Relaxed structures: Nb4GaTe6Se2

One point defect at a time was put into Nb4GaTe6Se2: Se vacancy; Te-on-Se antisite. The perfect cell has 26 atoms. Its lattice was held, and the atoms relaxed.

A neutral Se vacancy in Nb4GaTe6Se2 (Imm2), 26-atom cell, relaxed in r2SCAN:
25
Lattice="0 -7.8345 0 -7.9755 0 0 0 0 -11.0402" pbc="T T T"
Nb -5.472 -4.027 -10.061
Nb -2.503 -4.027 -10.061
Se -3.988 -1.943 -9.827
Se -3.988 -6.054 -9.666
Te 0 -2.241 -9.676
Te 0 -5.716 -9.636
Te -5.855 -0.074 -7.181
Te -2.12 -0.074 -7.181
Te -6.138 -3.982 -7.066
Te -1.837 -3.982 -7.066
Nb 0 -1.664 -6.777
Nb 0 -6.282 -6.524
Ga -3.988 -3.86 -5.561
Nb -6.552 -7.676 -4.525
Nb -1.423 -7.676 -4.525
Se 0 -1.962 -4.288
Te -3.988 -1.684 -4.17
Te -3.988 -6.02 -4.111
Te -6.131 -3.855 -1.692
Te -1.845 -3.855 -1.692
Te -5.871 -7.754 -1.61
Te -2.105 -7.754 -1.61
Nb -3.988 -2.236 -1.308
Nb -3.988 -5.463 -1.1
Ga 0 -0.041 -0.037

A neutral Se vacancy in Nb4GaTe6Se2 (Imm2), 26-atom cell, relaxed in PBEsol:
25
Lattice="0 -7.7343 0 -7.843 0 0 0 0 -10.8761" pbc="T T T"
Nb -5.412 -3.95 -9.901
Nb -2.431 -3.95 -9.901
Se -3.922 -1.894 -9.628
Se -3.922 -5.97 -9.52
Te 0 -5.616 -9.471
Te 0 -2.227 -9.524
Te -5.727 -0.066 -7.104
Te -2.116 -0.066 -7.104
Te -6.055 -3.926 -6.984
Te -1.788 -3.926 -6.984
Nb 0 -1.643 -6.665
Nb 0 -6.201 -6.433
Ga -3.922 -3.796 -5.484
Nb -6.432 -7.584 -4.463
Nb -1.411 -7.584 -4.463
Se 0 -1.96 -4.19
Te -3.922 -1.638 -4.083
Te -3.922 -5.96 -4.044
Te -6.067 -3.826 -1.686
Te -1.777 -3.826 -1.686
Te -5.746 -7.671 -1.594
Te -2.097 -7.671 -1.594
Nb -3.922 -2.227 -1.257
Nb -3.922 -5.413 -1.114
Ga 0 -0.032 -0.037

A neutral Te-on-Se antisite in Nb4GaTe6Se2 (Imm2), 26-atom cell, relaxed in r2SCAN:
26
Lattice="0 -7.8345 0 -7.9755 0 0 0 0 -11.0402" pbc="T T T"
Nb -5.492 -3.97 -10.007
Nb -2.484 -3.97 -10.007
Se -3.988 -1.922 -9.751
Se -3.988 -5.987 -9.672
Te 0 -5.708 -9.673
Te 0 -2.178 -9.636
Te -5.742 -0.011 -7.229
Te -2.233 -0.011 -7.229
Te -6.17 -3.926 -7.101
Te -1.806 -3.926 -7.101
Nb 0 -6.355 -6.757
Nb 0 -1.489 -6.694
Ga -3.988 -3.956 -5.669
Nb -6.313 -0.025 -4.595
Nb -1.663 -0.025 -4.595
Se 0 -1.908 -4.172
Te -3.988 -1.804 -4.154
Te -3.988 -6.053 -4.104
Te 0 -5.741 -4.098
Te -5.815 -7.809 -1.598
Te -2.16 -7.809 -1.598
Te -6.132 -3.862 -1.629
Te -1.843 -3.862 -1.629
Nb -3.988 -2.264 -1.21
Nb -3.988 -5.484 -1.112
Ga 0 -0.045 -0.09

A neutral Te-on-Se antisite in Nb4GaTe6Se2 (Imm2), 26-atom cell, relaxed in PBEsol:
26
Lattice="0 -7.7343 0 -7.843 0 0 0 0 -10.8761" pbc="T T T"
Nb -5.416 -3.907 -9.862
Nb -2.427 -3.907 -9.862
Se -3.922 -1.871 -9.565
Se -3.922 -5.927 -9.515
Te 0 -5.608 -9.523
Te 0 -2.17 -9.488
Te -5.628 -0.014 -7.139
Te -2.215 -0.014 -7.139
Te -6.087 -3.878 -7.005
Te -1.756 -3.878 -7.005
Nb 0 -6.25 -6.667
Nb 0 -1.504 -6.608
Ga -3.922 -3.899 -5.563
Nb -6.229 -0.026 -4.509
Nb -1.614 -0.026 -4.509
Se 0 -1.939 -4.101
Te -3.922 -1.755 -4.073
Te -3.922 -6.003 -4.032
Te 0 -5.619 -4.029
Te -5.706 -7.709 -1.589
Te -2.137 -7.709 -1.589
Te -6.064 -3.815 -1.635
Te -1.779 -3.815 -1.635
Nb -3.922 -2.241 -1.177
Nb -3.922 -5.42 -1.108
Ga 0 -0.038 -0.089
